Relaxed point defects in CuVO3 (R-3)

Each is one defect in a periodic cell, named by the atoms that it adds and removes. Nearby atoms may have rearranged, and its site needn't be the most stable one. Unless it was free, the lattice is the bulk crystal's, which may come from another functional.

One interstitial He atom (Cu14HeO42V14), relaxed in r2SCAN with the lattice free:
71
Lattice="4.937 5.701 4.6917 7.4016 -1.426 -4.7028 -2.4684 7.1212 -4.7023" pbc="T T T"
Cu 4.924 5.685 -7.42
Cu 7.376 7.088 -6.715
O 6.725 2.796 -5.794
O 4.033 4.411 -5.785
O 1.489 5.511 -5.82
O 6.459 5.541 -5.781
O 4.303 7.062 -5.824
O 6.518 8.68 -5.798
V 2.436 4.243 -5.027
V 7.386 4.245 -5.019
V 4.929 8.516 -5.031
He 2.449 7.099 -4.716
V 7.382 1.407 -4.414
V -0.03 5.683 -4.401
V 4.916 5.661 -4.403
V 7.391 9.949 -4.42
O 8.31 0.111 -3.652
O 5.785 1.25 -3.66
O 5.805 9.795 -3.657
O 8.053 11.412 -3.668
O 3.105 2.848 -3.649
O 8.044 2.855 -3.639
O 0.915 4.383 -3.643
O 5.854 4.366 -3.638
O -1.62 5.519 -3.634
O 3.345 5.476 -3.609
O 8.259 5.518 -3.63
O 0.595 7.137 -3.608
O 5.569 7.129 -3.647
O 3.41 8.688 -3.612
O 8.315 8.652 -3.644
Cu 4.904 2.828 -2.719
Cu 7.376 7.103 -2.728
Cu 4.924 11.363 -2.725
Cu 2.45 7.1 -2.601
Cu 4.917 -0.022 -2.129
Cu 2.462 4.25 -2.01
Cu 7.379 4.243 -2.009
Cu 4.912 8.537 -2.016
Cu 9.849 8.535 -2.013
O 1.797 -0.052 -1.082
O 4.022 1.602 -1.121
O 1.513 2.712 -1.092
O 6.452 2.694 -1.086
O 4.262 4.229 -1.08
O 9.194 4.217 -1.109
O 1.582 5.828 -1.07
O 6.506 5.832 -1.096
O 11.446 5.835 -1.111
O 3.986 6.986 -1.073
O 8.919 6.977 -1.11
O 1.782 8.488 -1.072
O 6.72 8.485 -1.1
O 4.031 10.104 -1.083
O 1.521 11.247 -1.097
V 9.854 5.677 -0.357
V 2.451 1.417 -0.326
V 4.921 5.682 -0.319
V 2.445 9.951 -0.32
V 4.931 2.835 0.297
V 2.45 7.102 0.319
V 7.383 7.097 0.281
O 8.318 5.793 1.035
O 3.334 2.667 1.055
O 5.584 4.294 1.062
O 3.385 5.801 1.071
O 5.798 6.947 1.058
O 3.11 8.561 1.071
Cu 2.455 4.243 1.975
Cu 4.925 8.535 1.971
Cu 4.928 5.676 2.69
